Relaxed surfaces of CuBF6 (P21/c)

Miller indices refer to the conventional cell with roughly a = 10.9 Å, b = 5.0 Å, c = 6.8 Å, beta = 99.0°. A slab's termination, or an adsorbate's site, needn't be the most stable one. Unless it was free, the lattice is the bulk crystal's, which may come from another functional.

A (100) slab (4 B, 4 Cu and 24 F atoms), relaxed in r2SCAN+rVV10:
32
Lattice="4.9215 0 0 0 6.8712 0 0 0 22.7371" pbc="T T F"
F 4.196 1.888 7.033
F 3.187 5.325 7.034
F 1.455 1.332 7.535
F 1.006 4.768 7.535
B 0.185 1.497 7.908
B 2.276 4.933 7.908
F 4.677 0.201 8.535
F 2.706 3.637 8.534
F 0.21 2.448 9.086
F 2.251 5.884 9.086
F 2.939 1.436 10.078
Cu 3.668 3.166 10.093
F 4.444 4.872 10.078
Cu 3.714 6.601 10.093
F 0.296 0.3 11.072
F 2.165 3.736 11.072
F 4.626 2.791 11.665
F 2.757 6.227 11.665
Cu 1.208 3.361 12.645
Cu 1.253 6.797 12.645
F 1.983 1.655 12.659
F 0.478 5.09 12.659
F 4.712 0.643 13.651
F 2.67 4.079 13.651
F 0.245 2.89 14.203
F 2.216 6.326 14.203
B 4.736 1.594 14.83
B 2.646 5.029 14.83
F 3.466 1.759 15.202
F 3.916 5.194 15.202
F 0.725 1.203 15.704
F 1.735 4.638 15.703

A (100) slab (8 B, 8 Cu and 48 F atoms), relaxed in r2SCAN+rVV10 with the first 36 atoms held:
64
Lattice="4.9215 0 0 0 6.8712 0 0 0 33.256" pbc="T T F"
F 0.289 0.302 11.086
F 2.171 3.737 11.086
F 4.632 2.789 11.651
F 2.75 6.225 11.651
Cu 1.202 3.357 12.648
Cu 1.258 6.793 12.648
F 1.983 1.653 12.669
F 0.478 5.089 12.669
F 4.727 0.62 13.676
F 2.655 4.056 13.676
F 0.201 2.888 14.183
F 2.26 6.323 14.183
B 4.773 1.588 14.842
B 2.61 5.023 14.842
F 3.518 1.709 15.271
F 3.864 5.144 15.271
F 0.825 1.237 15.667
F 1.636 4.672 15.667
F 3.286 3.4 17.589
F 4.096 6.836 17.589
F 1.058 2.928 17.985
F 1.403 6.363 17.985
B 2.312 3.049 18.414
B 0.149 6.485 18.414
F 2.662 1.749 19.073
F 4.72 5.185 19.073
F 0.194 0.581 19.58
F 2.266 4.017 19.58
Cu 3.663 1.279 20.608
F 4.444 2.984 20.587
Cu 3.719 4.715 20.608
F 2.939 6.419 20.587
F 2.171 1.847 21.605
F 0.289 5.283 21.605
F 4.632 0.899 22.17
F 2.75 4.335 22.17
F 4.197 1.888 7.032
F 3.186 5.325 7.032
F 1.457 1.336 7.533
F 1.005 4.772 7.533
B 0.187 1.499 7.906
B 2.274 4.935 7.906
F 4.681 0.204 8.536
F 2.702 3.64 8.535
F 0.209 2.452 9.083
F 2.252 5.888 9.083
F 2.938 1.439 10.077
Cu 3.668 3.168 10.091
F 4.444 4.874 10.077
Cu 3.715 6.604 10.091
Cu 1.207 1.468 23.165
F 0.477 3.198 23.179
Cu 1.254 4.904 23.165
F 1.983 6.633 23.179
F 2.67 2.184 24.173
F 4.712 5.62 24.173
F 0.241 0.997 24.72
F 2.219 4.432 24.721
B 2.647 3.137 25.35
B 4.734 6.573 25.35
F 3.917 3.3 25.723
F 3.465 6.736 25.723
F 1.736 2.748 26.223
F 0.725 6.184 26.224
